Relaxed surfaces of VTa2C2Au2 (R-3m)

Miller indices refer to the conventional cell with roughly a = 3.0 Å, c = 34.8 Å. A slab's termination, or an adsorbate's site, needn't be the most stable one. Unless it was free, the lattice is the bulk crystal's, which may come from another functional.

A (0001) slab (2 Au, 2 C, 2 Ta and 1 V atoms), relaxed in r2SCAN:
7
Lattice="3.0763 0 0 -1.5382 2.6642 0 0 0 24.1257" pbc="T T F"
Au 0 0 7.465
Ta 1.538 0.888 9.687
C 0 0 10.859
V 0 1.776 12.063
C 1.538 0.888 13.266
Ta 0 0 14.439
Au 1.538 0.888 16.661
